Relaxed point defects in BeSiAs2 (I-42d)

Each is one defect in a periodic cell, named by the atoms that it adds and removes. Nearby atoms may have rearranged, and its site needn't be the most stable one. Unless it was free, the lattice is the bulk crystal's, which may come from another functional.

One interstitial H atom (As24Be12HSi12, charge +1), loosely relaxed in r2SCAN:
49
Lattice="2.6671 -8.0013 -5.323 2.6671 8.0013 -5.323 8.0013 -2.6671 5.323" pbc="T T T"
Be 5.332 -2.66 -8.003
Be 5.251 2.701 -7.955
Si 8.076 -0.025 -7.898
As 3.995 -3.888 -6.65
As 6.653 -1.419 -6.65
As 3.983 1.42 -6.639
Si 5.409 -5.253 -5.366
Be 8.007 -2.643 -5.323
Si 5.327 0.007 -5.318
Si 10.668 0.007 -5.3
Be 7.983 2.677 -5.319
Si 5.3 5.329 -5.313
H 3.734 -7.602 -4.822
As 6.78 -3.957 -3.97
As 12.034 -4.022 -3.974
As 3.905 -1.321 -3.981
As 9.241 -1.32 -3.983
As 6.743 1.344 -3.994
As 3.895 3.99 -3.985
As 4.087 -6.503 -3.832
Be 8.005 -5.328 -2.662
Si 5.325 -2.647 -2.652
Be 2.647 0.022 -2.676
Be 7.978 0.005 -2.67
Si 10.632 2.644 -2.678
Si 5.334 2.672 -2.66
Be 7.973 5.326 -2.688
Si 10.644 -2.656 -2.647
As 9.286 -9.393 -1.363
As 1.321 -1.267 -1.369
As 6.693 -6.556 -1.288
As 3.987 -4.08 -1.327
As 9.321 -4.084 -1.322
As 6.656 -1.231 -1.322
As 3.995 1.246 -1.334
As 9.307 1.237 -1.331
As 6.655 4.103 -1.327
Be 10.414 5.142 -0.2
Be 10.666 -5.311 0.001
Si 7.984 -2.662 -0.004
Be 5.325 0.008 0.001
Be 10.646 0.006 -0.005
Si 7.963 2.651 -0.011
As 9.419 -6.648 1.324
As 6.568 -4 1.328
As 4.073 -1.329 1.316
As 9.403 -1.324 1.326
As 6.564 1.327 1.343
Si 8.006 0.008 2.662

One interstitial H atom (As24Be12HSi12, charge -1), loosely relaxed in r2SCAN:
49
Lattice="2.6671 -8.0013 -5.323 2.6671 8.0013 -5.323 8.0013 -2.6671 5.323" pbc="T T T"
Be 5.342 -2.66 -7.974
Si 7.999 -0.009 -7.988
As 4.028 1.391 -6.682
As 4.015 -3.873 -6.614
As 6.694 -1.442 -6.648
Be 2.688 2.609 -5.356
Si 5.312 -5.337 -5.331
Be 8.038 -2.707 -5.347
Si 5.339 -0.025 -5.333
Be 7.978 2.648 -5.324
Si 5.304 5.307 -5.325
As 3.905 -6.694 -4.012
As 6.732 -3.993 -4
As 12.099 -3.998 -3.99
As 9.259 -1.355 -4.011
As 3.894 -1.337 -3.991
As 6.739 1.322 -3.989
As 3.901 3.963 -3.984
Be 2.665 -5.349 -2.7
Be 7.928 -5.327 -2.665
Si 5.313 -2.673 -2.67
Si 10.666 -2.689 -2.676
Be 2.635 -0.021 -2.678
Be 8.004 -0.027 -2.692
Si 10.647 2.636 -2.672
Si 5.348 2.673 -2.643
As 9.418 -9.332 -1.444
As 9.314 -4.116 -1.355
As 3.956 1.246 -1.362
As 6.651 -6.595 -1.316
As 3.981 -4.105 -1.342
As 1.311 -1.268 -1.335
As 6.654 -1.253 -1.34
As 9.339 1.192 -1.349
As 6.738 4.042 -1.306
Si 8.034 -8.049 -0.058
Be 10.648 -5.338 0.002
Si 7.984 -2.7 -0.023
Be 5.254 -0.024 -0.039
Si 8.032 2.533 0.106
As 9.404 -6.682 1.311
As 6.563 -4.02 1.324
As 4.067 -1.363 1.324
As 9.438 -1.401 1.271
As 6.391 1.342 1.302
H 8.96 1.231 1.375
Si 8.164 0.249 2.385
Be 5.359 -2.658 2.675
Be 7.954 -2.648 5.264

One interstitial H atom (As24Be12HSi12, atomic moments summing to 0.4 μB), loosely relaxed in r2SCAN:
49
Lattice="2.6671 -8.0013 -5.323 2.6671 8.0013 -5.323 8.0013 -2.6671 5.323" pbc="T T T"
Be 5.329 -2.661 -7.993
Si 8.048 -0.009 -7.913
Be 5.252 2.708 -7.935
As 4 -3.895 -6.654
As 6.658 -1.425 -6.639
As 3.974 1.422 -6.631
Si 5.409 -5.251 -5.335
Be 8.022 -2.632 -5.323
Si 5.329 0.003 -5.317
Si 10.689 -0.015 -5.306
Si 5.296 5.347 -5.314
H 3.576 -7.424 -4.915
As 12.06 -4.012 -3.991
As 6.807 -3.943 -3.984
As 3.911 -1.333 -3.98
As 9.256 -1.323 -3.978
As 6.753 1.34 -3.99
As 3.897 3.998 -3.978
As 4.152 -6.398 -3.721
Be 7.995 -5.336 -2.663
Si 5.328 -2.674 -2.65
Si 10.657 -2.667 -2.651
Be 2.642 0.001 -2.668
Be 7.986 -0.001 -2.666
Si 10.654 2.625 -2.7
Si 5.328 2.665 -2.66
Be 7.96 5.322 -2.708
As 9.27 -9.418 -1.384
As 1.305 -1.291 -1.377
As 6.689 -6.575 -1.292
As 3.981 -4.09 -1.318
As 9.322 -4.091 -1.322
As 6.657 -1.242 -1.321
As 3.983 1.247 -1.333
As 9.318 1.242 -1.328
As 6.661 4.094 -1.329
Be 10.453 5.151 -0.216
Be 5.32 -5.337 -0.016
Be 10.666 -5.327 -0.003
Si 7.98 -2.676 0.002
Be 5.318 0.002 0
Be 10.646 0.004 0.01
Si 7.977 2.655 -0.002
As 9.434 -6.684 1.315
As 6.56 -4.016 1.327
As 4.053 -1.318 1.318
As 9.405 -1.335 1.334
As 6.563 1.319 1.345
Si 7.998 -0.007 2.667
